Relaxed surfaces of GaAlO3 (R32)

Miller indices refer to the conventional cell with roughly a = 4.9 Å, c = 13.4 Å. A slab's termination, or an adsorbate's site, needn't be the most stable one. Unless it was free, the lattice is the bulk crystal's, which may come from another functional.

A (0001) slab (6 Al, 6 Ga and 18 O atoms), relaxed in r2SCAN with the first 10 atoms held:
30
Lattice="4.8712 0 0 -2.4356 4.2186 0 0 0 26.6074" pbc="T T F"
Ga 0 2.812 11.371
O 1.434 0 12.193
O -0.717 1.242 12.193
O 1.718 2.976 12.193
Ga 2.436 1.406 13.016
Al 0 0 13.551
O 3.206 0.072 14.394
O 0.895 1.406 14.394
O 3.206 2.741 14.394
Al 0 2.812 15.237
Ga 0 0 7.651
O 1.755 0.095 7.779
O 3.912 1.472 7.779
O 1.64 2.651 7.779
Ga 0 2.812 8.663
Al 2.436 1.406 8.976
O 0.783 1.452 9.978
O -1.569 2.815 9.978
O 0.787 4.17 9.978
Al 0 0 10.852
Ga 2.436 1.406 15.747
O -0.724 1.546 16.611
O 1.459 2.819 16.611
O -0.735 4.073 16.611
Ga 0 0 17.623
Al 0 2.812 17.91
O 0.745 1.406 18.799
O -1.59 2.87 18.799
O 0.845 4.16 18.799
Al 2.436 1.406 18.933

A (10-14) slab (16 Al, 16 Ga and 48 O atoms), relaxed in r2SCAN:
80
Lattice="7.1417 0 0 0 9.7424 0 0 0 24.3378" pbc="T T F"
O 3.525 3.424 6.84
O 6.582 1.583 7.024
Ga 4.75 2.257 7.349
O 4.284 0.433 7.549
O 4.789 5.693 7.583
O 0.88 4.143 7.696
O 1.154 8.955 7.762
Al 2.728 4.582 7.921
Ga 6.288 0.008 7.975
Al 2.65 0.099 8.234
Ga 6.304 4.872 8.161
O 2.346 6.477 8.306
Al 0.432 2.46 8.376
O 2.039 1.679 8.641
Ga 4.212 7.117 8.575
Al 0.782 7.443 8.636
O 6 8.003 8.562
O 5.801 3.184 8.757
O 6.991 5.97 9.542
O 6.777 0.973 9.561
O 3.227 4.104 9.572
O 3.324 8.738 9.564
O 0.666 3.146 10.287
O 4.312 1.635 10.426
Ga 2.55 2.469 10.351
O 4.417 6.556 10.415
O 0.783 8.064 10.378
Al 5.935 2.436 10.531
Al 6.112 7.313 10.726
Ga 2.513 7.386 10.877
Al 3.919 0.04 11.131
Ga 0.348 0.108 11.094
Ga 0.37 4.823 11.062
Al 3.881 4.874 11.067
O 5.576 4.13 11.307
O 5.604 8.965 11.335
O 2.103 0.742 11.363
O 2.085 5.652 11.366
O 6.59 1.545 12.149
O 2.998 3.501 12.077
O 6.7 6.416 12.189
O 3.151 8.372 12.261
O 4.064 0.781 12.971
O 0.545 4.093 13.003
O 4.045 5.613 12.974
O 0.573 9.001 13.031
Al 2.229 4.912 13.207
Ga 5.801 4.979 13.244
Al 2.267 0.003 13.271
Ga 5.778 9.694 13.276
Ga 3.636 2.515 13.461
Al 0.036 2.442 13.612
Al 0.214 7.308 13.806
O 1.731 1.685 13.923
O 1.837 6.506 13.912
O 5.365 3.193 13.959
Ga 3.599 7.34 13.987
O 5.483 8.017 14.051
O 6.299 1.099 14.796
O 2.825 3.867 14.774
O 6.514 5.844 14.776
O 2.922 8.975 14.766
O 0.348 8.056 15.581
Al 5.367 2.572 15.702
O 4.11 6.55 15.697
Ga 1.936 2.246 15.763
O 0.149 3.132 15.775
O 3.803 1.606 16.031
Al 5.717 7.331 15.962
Al 3.498 4.971 16.104
Ga 6.986 0.001 16.177
Ga 7.002 4.88 16.363
Al 3.421 9.453 16.417
O 4.995 4.083 16.575
O 5.268 9.015 16.642
O 1.359 0.822 16.754
O 1.865 5.304 16.789
Ga 1.398 7.128 16.989
O 6.708 6.454 17.314
O 2.624 8.295 17.498

A (01-12) slab (6 Al, 6 Ga and 18 O atoms), relaxed in r2SCAN:
30
Lattice="4.8712 0 0 0 5.2226 0 0 0 23.2981" pbc="T T F"
O 0.781 0.618 7.036
O 1.693 3.176 7.052
Ga 0.138 4.092 7.415
Al 2.281 1.488 7.487
O 3.323 0.004 7.995
O 3.862 2.611 7.976
Ga 4.837 1.163 8.789
Al 2.45 3.749 8.771
O 1.714 1.921 9.199
O 0.787 4.469 9.254
O 3.229 3.666 10.495
O 4.154 1.004 10.581
Ga 2.444 1.79 10.933
Al 0.015 4.415 10.92
O 1.437 0.34 11.649
O 0.906 2.951 11.649
Al 0.015 1.487 12.378
Ga 2.444 4.111 12.365
O 4.154 4.897 12.717
O 3.229 2.236 12.803
O 0.787 1.433 14.044
O 1.714 3.981 14.099
Al 2.45 2.153 14.527
Ga 4.837 4.739 14.509
O 3.323 0.675 15.303
O 3.862 3.291 15.322
Al 2.281 4.413 15.811
Ga 0.138 1.809 15.883
O 1.693 2.726 16.247
O 0.781 0.061 16.263

A (01-15) slab (10 Al, 10 Ga and 30 O atoms), relaxed in r2SCAN with the first 19 atoms held:
50
Lattice="4.8712 0 0 2.4356 8.2946 0 0 0 24.8827" pbc="T T F"
O 3.33 4.719 10.738
Al 2.436 6.358 10.707
Al 2.436 3.079 10.77
O 6.59 8.131 11.198
O 5.642 3.588 11.446
Ga 2.436 0.412 11.809
Ga 4.871 5.45 11.906
O 3.87 7.078 11.857
O 3.206 2.274 12.268
O 6.59 6.025 12.516
Al 4.871 2.782 12.945
O 0.895 1.143 12.976
Al 2.436 7.798 13.008
O 4.154 4.555 13.436
O 3.206 0.012 13.684
Ga 2.436 5.131 14.047
Ga 2.436 1.874 14.144
O 1.434 3.502 14.096
O 3.206 6.993 14.507
O 2.825 2.693 6.805
O 1.904 6.015 6.893
Ga 2.632 4.381 7.361
Ga 2.298 7.655 7.486
O 0.65 0.979 7.846
O 4.277 5.018 8.045
Al 2.315 1.731 8.182
O 5.497 8.172 8.18
Al 4.767 6.608 8.697
O 1.705 3.46 8.964
O 3.141 7.148 9.239
Ga 4.868 3.963 9.504
O 3.845 2.351 9.556
Ga 4.93 0.842 9.741
O 5.665 5.892 10.051
O 1.753 1.312 10.298
O 4.157 2.408 14.751
Al 4.816 7.358 15.104
O 5.774 5.849 15.217
Al 4.868 4.261 15.253
O 1.851 0.973 15.663
O 3.221 4.671 15.921
Ga 5.038 1.67 16.223
O 5.557 3.369 16.706
O 4.31 0.084 16.834
Ga 2.701 6.513 16.902
O 4.392 7.292 17.028
Al 2.678 0.6 17.278
Al 2.302 3.837 17.349
O 2.886 2.223 17.814
O 2.154 5.372 18.158

A (01-15) slab (20 Al, 20 Ga and 60 O atoms), relaxed in r2SCAN:
100
Lattice="4.8712 0 0 0 16.5891 0 0 0 25.228" pbc="T T F"
O 3.993 4.982 6.889
O 0.87 8.087 7.029
O 4.539 12.333 7.26
Ga 4.78 6.666 7.379
O 3.225 16.58 7.435
O 1.881 3.579 7.632
Ga 0.085 3.713 7.755
O 3.088 7.009 7.983
Al 2.159 8.532 8.141
O 0.687 15.26 8.073
Al 2.558 5.254 8.156
Al 4.697 0.237 8.264
Al 4.722 13.726 8.292
Ga 0.063 11.071 8.397
O 4.196 2.241 8.51
O 1.666 10.248 8.513
O 0.849 5.648 8.73
Ga 2.34 15.798 8.833
O 3.14 14.097 8.936
O 3.858 9.502 9.013
O 1.332 1.005 9.148
Ga 2.429 2.473 9.111
O 3.354 4.63 9.634
O 0.737 12.776 9.66
O 1.747 8.215 9.921
O 4.063 0.091 9.979
Al 2.438 10.24 10.209
O 0.921 3.427 10.314
Al 0.09 5.1 10.33
Ga 4.86 8.669 10.305
Al 0.003 1.754 10.445
O 3.261 11.774 10.407
Al 2.356 13.39 10.37
O 4.249 6.933 10.849
O 1.646 15.111 10.807
O 3.178 2.318 11.032
O 0.798 10.334 11.077
Ga 2.499 7.388 11.431
Ga 4.797 12.442 11.408
Ga 4.828 15.709 11.406
Ga 2.483 4.072 11.521
O 1.523 5.783 11.472
O 3.82 14.073 11.562
O 3.381 9.231 11.733
O 0.769 0.994 11.905
O 4.194 4.775 12.144
O 1.642 12.966 12.173
Al 2.392 1.451 12.622
Al 0.077 6.417 12.565
O 0.989 8.147 12.614
Al 2.392 14.843 12.606
O 3.312 16.442 12.614
Al 0.077 9.877 12.663
O 1.642 3.328 13.055
O 4.194 11.519 13.084
O 0.769 15.3 13.323
O 3.381 7.063 13.495
O 3.82 2.221 13.665
Ga 2.483 12.222 13.707
Ga 4.828 0.585 13.822
Ga 4.797 3.852 13.82
Ga 2.499 8.906 13.797
O 1.523 10.511 13.756
O 0.798 5.96 14.151
O 3.178 13.976 14.196
O 1.646 1.183 14.421
O 4.249 9.361 14.379
O 3.261 4.52 14.821
Al 0.003 14.54 14.783
Al 2.356 2.904 14.858
Ga 4.86 7.625 14.923
Al 0.09 11.194 14.898
O 0.921 12.867 14.914
Al 2.438 6.054 15.019
O 4.063 16.203 15.249
O 1.747 8.079 15.307
O 0.737 3.518 15.568
O 3.354 11.664 15.594
Ga 2.429 13.821 16.117
O 1.332 15.289 16.08
O 3.858 6.792 16.215
O 3.14 2.197 16.292
Ga 2.34 0.496 16.395
O 0.849 10.646 16.498
O 1.666 6.046 16.715
O 4.196 14.053 16.718
Ga 0.063 5.223 16.831
Al 4.722 2.568 16.936
Al 4.697 16.057 16.964
Al 2.159 7.762 17.087
Al 2.558 11.04 17.072
O 0.687 1.034 17.155
O 3.088 9.285 17.245
Ga 0.085 12.581 17.473
O 1.881 12.715 17.596
Ga 4.78 9.628 17.849
O 3.225 16.303 17.793
O 4.539 3.961 17.968
O 0.87 8.207 18.199
O 3.993 11.312 18.339

A (0001) slab (10 Al, 10 Ga and 30 O atoms), relaxed in r2SCAN with the first 20 atoms held:
50
Lattice="4.8712 0 0 -2.4356 4.2186 0 0 0 35.4087" pbc="T T F"
Al 0 0 13.551
O 3.206 0.072 14.394
O 0.895 1.406 14.394
O 3.206 2.741 14.394
Al 0 2.812 15.237
Ga 2.436 1.406 15.771
O -0.717 1.57 16.594
O 1.434 2.812 16.594
O -0.717 4.055 16.594
Ga 0 0 17.417
Al 0 2.812 17.951
O 3.33 0 18.794
O 0.77 1.334 18.794
O -1.665 2.884 18.794
Al 2.436 1.406 19.637
Ga 0 0 20.172
O 1.718 0.164 20.995
O 3.87 1.406 20.995
O 1.718 2.648 20.995
Ga 0 2.812 21.817
Ga 0 0 7.647
O 1.755 0.096 7.771
O 3.911 1.472 7.771
O 1.641 2.651 7.771
Ga 0 2.812 8.651
Al 2.436 1.406 8.969
O 0.782 1.45 9.969
O -1.571 2.816 9.969
O 0.788 4.171 9.969
Al 0 0 10.852
Ga 0 2.812 11.351
O -0.713 1.248 12.19
O 1.712 2.977 12.19
O -0.999 4.212 12.19
Ga 2.436 1.406 13.009
Al 2.436 1.406 22.362
O 0.766 1.472 23.199
O -1.544 2.819 23.199
O 0.777 4.146 23.199
Al 0 0 24.059
Ga 0 2.812 24.547
O 1.46 0.005 25.422
O 4.137 1.262 25.422
O 1.71 2.952 25.422
Ga 2.436 1.406 26.433
Al 0 0 26.723
O 3.281 0.059 27.609
O 0.846 1.348 27.609
O 3.18 2.812 27.609
Al 0 2.812 27.739
